Relaxed crystal structures

K2Mn2C12O12·2H2O (P21/c), relaxed in r2SCAN:
{"group": "P2_1/c", "cell": {"a": 8.535, "b": 11.064, "c": 9.229, "beta": 118.85}, "sites": [["K", "4e", 0.1091, 0.1644, 0.1285], ["Mn", "4e", 0.4119, 0.601, 0.688], ["H", "4e", 0.4247, 0.2369, 0.0263], ["H", "4e", 0.4231, 0.1302, 0.4779], ["C", "4e", 0.044, 0.5621, 0.8948], ["C", "4e", 0.0956, 0.6205, 0.7762], ["C", "4e", 0.1274, 0.0135, 0.6677], ["C", "4e", 0.1708, 0.5506, 0.0617], ["C", "4e", 0.2552, 0.032, 0.8492], ["C", "4e", 0.3402, 0.6226, 0.121], ["O", "4e", 0.0094, 0.7088, 0.6929], ["O", "4e", 0.2225, 0.5662, 0.768], ["O", "4e", 0.2187, 0.5194, 0.4507], ["O", "4e", 0.3164, 0.7315, 0.0767], ["O", "4e", 0.3861, 0.1024, 0.8877], ["O", "4e", 0.411, 0.181, 0.5576], ["O", "4e", 0.4923, 0.5751, 0.2056]]}

Cs2Mn2C12O12·2H2O (P21/c), relaxed in r2SCAN:
{"group": "P2_1/c", "cell": {"a": 8.491, "b": 11.514, "c": 9.31, "beta": 117.56}, "sites": [["Cs", "4e", 0.1452, 0.1731, 0.1713], ["Mn", "4e", 0.4167, 0.6098, 0.6761], ["H", "4e", 0.4274, 0.2159, 0.0685], ["H", "4e", 0.5126, 0.1808, 0.5321], ["C", "4e", 0.0527, 0.557, 0.8965], ["C", "4e", 0.1149, 0.6097, 0.7819], ["C", "4e", 0.119, 0.0103, 0.666], ["C", "4e", 0.1697, 0.549, 0.0625], ["C", "4e", 0.2479, 0.0241, 0.8448], ["C", "4e", 0.3434, 0.614, 0.1312], ["O", "4e", 0.0192, 0.6818, 0.6802], ["O", "4e", 0.2607, 0.5691, 0.7958], ["O", "4e", 0.2283, 0.5422, 0.4425], ["O", "4e", 0.3392, 0.7158, 0.0774], ["O", "4e", 0.3641, 0.1027, 0.8829], ["O", "4e", 0.4357, 0.2, 0.5803], ["O", "4e", 0.481, 0.5671, 0.2385]]}

Li2Mn2C12O12·2H2O (P21/c), relaxed in r2SCAN:
{"group": "P2_1/c", "cell": {"a": 8.533, "b": 11.114, "c": 8.892, "beta": 117.31}, "sites": [["Li", "4e", -0.0853, 0.162, 0.0498], ["Mn", "4e", 0.4188, 0.5966, 0.7059], ["H", "4e", 0.4193, 0.2336, 0.0302], ["H", "4e", 0.4197, 0.1433, 0.453], ["C", "4e", 0.0346, 0.5692, 0.8883], ["C", "4e", 0.0697, 0.645, 0.7659], ["C", "4e", 0.1309, 0.0167, 0.6663], ["C", "4e", 0.1653, 0.5533, 0.0546], ["C", "4e", 0.2637, 0.0311, 0.8491], ["C", "4e", 0.3323, 0.6242, 0.1114], ["O", "4e", 0.0087, 0.749, 0.7374], ["O", "4e", 0.1548, 0.5952, 0.6969], ["O", "4e", 0.2345, 0.5276, 0.4547], ["O", "4e", 0.312, 0.7347, 0.0759], ["O", "4e", 0.3913, 0.1018, 0.8879], ["O", "4e", 0.4246, 0.1805, 0.5541], ["O", "4e", 0.482, 0.5747, 0.1862]]}

Na2Mn2C12O12·2H2O (P21/c), relaxed in r2SCAN:
{"group": "P2_1/c", "cell": {"a": 8.715, "b": 10.845, "c": 9.072, "beta": 118.75}, "sites": [["Na", "4e", -0.006, 0.16, 0.0816], ["Mn", "4e", 0.4118, 0.5941, 0.6981], ["H", "4e", 0.4288, 0.2323, 0.0312], ["H", "4e", 0.4318, 0.1393, 0.4625], ["C", "4e", 0.036, 0.5626, 0.8871], ["C", "4e", 0.0766, 0.6211, 0.7591], ["C", "4e", 0.1318, 0.0159, 0.6665], ["C", "4e", 0.1671, 0.5489, 0.0536], ["C", "4e", 0.2641, 0.0335, 0.8484], ["C", "4e", 0.33, 0.6245, 0.1089], ["O", "4e", 0.0011, 0.7185, 0.6886], ["O", "4e", 0.1817, 0.5596, 0.7272], ["O", "4e", 0.2288, 0.5167, 0.4535], ["O", "4e", 0.3006, 0.7369, 0.0706], ["O", "4e", 0.3957, 0.1002, 0.8854], ["O", "4e", 0.4323, 0.1803, 0.5581], ["O", "4e", 0.4812, 0.5784, 0.1851]]}

Rb2Mn2C12O12·2H2O (P21/c), relaxed in r2SCAN:
{"group": "P2_1/c", "cell": {"a": 8.485, "b": 11.13, "c": 9.346, "beta": 118.41}, "sites": [["Rb", "4e", 0.1279, 0.1747, 0.1373], ["Mn", "4e", 0.4132, 0.6019, 0.6818], ["H", "4e", 0.4234, 0.2418, 0.0277], ["H", "4e", 0.4115, 0.1229, 0.4885], ["C", "4e", 0.0511, 0.5595, 0.8984], ["C", "4e", 0.1122, 0.615, 0.7857], ["C", "4e", 0.1215, 0.0113, 0.6671], ["C", "4e", 0.1709, 0.5507, 0.0646], ["C", "4e", 0.2482, 0.0298, 0.8463], ["C", "4e", 0.3417, 0.6221, 0.1296], ["O", "4e", 0.0261, 0.6994, 0.6963], ["O", "4e", 0.2477, 0.5627, 0.7892], ["O", "4e", 0.2178, 0.5271, 0.4466], ["O", "4e", 0.3234, 0.7289, 0.0799], ["O", "4e", 0.3731, 0.1054, 0.8829], ["O", "4e", 0.4009, 0.1799, 0.5617], ["O", "4e", 0.4898, 0.5757, 0.2267]]}

K2Ni2C12O12·2H2O (P21/c), relaxed in r2SCAN:
{"group": "P2_1/c", "cell": {"a": 8.318, "b": 10.699, "c": 9.182, "beta": 119.22}, "sites": [["K", "4e", 0.1146, 0.1713, 0.1288], ["Ni", "4e", 0.4195, 0.5922, 0.69], ["H", "4e", 0.4338, 0.2488, 0.0436], ["H", "4e", 0.3902, 0.1131, 0.4883], ["C", "4e", 0.0505, 0.5611, 0.896], ["C", "4e", 0.1114, 0.6194, 0.7817], ["C", "4e", 0.1266, 0.0116, 0.6716], ["C", "4e", 0.1752, 0.5521, 0.0664], ["C", "4e", 0.2586, 0.0303, 0.8553], ["C", "4e", 0.3463, 0.6305, 0.1336], ["O", "4e", 0.0249, 0.7094, 0.6935], ["O", "4e", 0.2476, 0.5618, 0.7848], ["O", "4e", 0.2211, 0.523, 0.4571], ["O", "4e", 0.3154, 0.7421, 0.086], ["O", "4e", 0.3935, 0.1029, 0.8945], ["O", "4e", 0.3984, 0.1717, 0.5721], ["O", "4e", 0.5036, 0.586, 0.2303]]}

Na2Ni2C12O12·2H2O (P21/c), relaxed in r2SCAN:
{"group": "P2_1/c", "cell": {"a": 8.444, "b": 10.567, "c": 9.032, "beta": 119.2}, "sites": [["Na", "4e", 0.0046, 0.1669, 0.0885], ["Ni", "4e", 0.4164, 0.5896, 0.693], ["H", "4e", 0.4305, 0.2419, 0.0484], ["H", "4e", 0.4083, 0.1238, 0.475], ["C", "4e", 0.0435, 0.5623, 0.8904], ["C", "4e", 0.097, 0.6187, 0.7682], ["C", "4e", 0.1316, 0.0155, 0.6708], ["C", "4e", 0.1739, 0.5497, 0.0608], ["C", "4e", 0.2656, 0.0337, 0.8553], ["C", "4e", 0.3414, 0.6296, 0.1246], ["O", "4e", 0.0159, 0.7143, 0.6847], ["O", "4e", 0.2196, 0.5552, 0.7587], ["O", "4e", 0.2268, 0.5186, 0.459], ["O", "4e", 0.3057, 0.7438, 0.0797], ["O", "4e", 0.4022, 0.1023, 0.8954], ["O", "4e", 0.4164, 0.1698, 0.5712], ["O", "4e", 0.4987, 0.5868, 0.215]]}

Na2Zn2C12O12·2H2O (P21/c), relaxed in r2SCAN:
{"group": "P2_1/c", "cell": {"a": 8.555, "b": 10.635, "c": 9.044, "beta": 119.2}, "sites": [["Na", "4e", 0.0008, 0.1615, 0.0849], ["Zn", "4e", 0.4158, 0.5922, 0.6965], ["H", "4e", 0.4318, 0.2376, 0.0399], ["H", "4e", 0.4209, 0.1296, 0.4689], ["C", "4e", 0.04, 0.5628, 0.8889], ["C", "4e", 0.0872, 0.6204, 0.7635], ["C", "4e", 0.1325, 0.0161, 0.6693], ["C", "4e", 0.1715, 0.5491, 0.0579], ["C", "4e", 0.266, 0.0345, 0.8532], ["C", "4e", 0.3375, 0.6274, 0.1181], ["O", "4e", 0.0095, 0.7182, 0.6871], ["O", "4e", 0.1998, 0.5564, 0.7417], ["O", "4e", 0.2281, 0.516, 0.4575], ["O", "4e", 0.3042, 0.7414, 0.076], ["O", "4e", 0.4009, 0.1024, 0.8921], ["O", "4e", 0.4261, 0.1738, 0.5651], ["O", "4e", 0.4931, 0.5831, 0.2018]]}

Na2Mg2C12O12·2H2O (P21/c), relaxed in r2SCAN:
{"group": "P2_1/c", "cell": {"a": 8.593, "b": 10.672, "c": 9.007, "beta": 118.91}, "sites": [["Na", "4e", -0.0028, 0.1605, 0.0817], ["Mg", "4e", 0.4104, 0.5927, 0.6941], ["H", "4e", 0.4375, 0.235, 0.0417], ["H", "4e", 0.4277, 0.1333, 0.4715], ["C", "4e", 0.0382, 0.5631, 0.8873], ["C", "4e", 0.0811, 0.6233, 0.7602], ["C", "4e", 0.1327, 0.0165, 0.6684], ["C", "4e", 0.1702, 0.5488, 0.0555], ["C", "4e", 0.2679, 0.0347, 0.8516], ["C", "4e", 0.3369, 0.6249, 0.1147], ["O", "4e", 0.0009, 0.7208, 0.6866], ["O", "4e", 0.1922, 0.5635, 0.7323], ["O", "4e", 0.2333, 0.5151, 0.4589], ["O", "4e", 0.3084, 0.7394, 0.0785], ["O", "4e", 0.4022, 0.1006, 0.8866], ["O", "4e", 0.4391, 0.177, 0.5708], ["O", "4e", 0.4889, 0.5764, 0.1931]]}
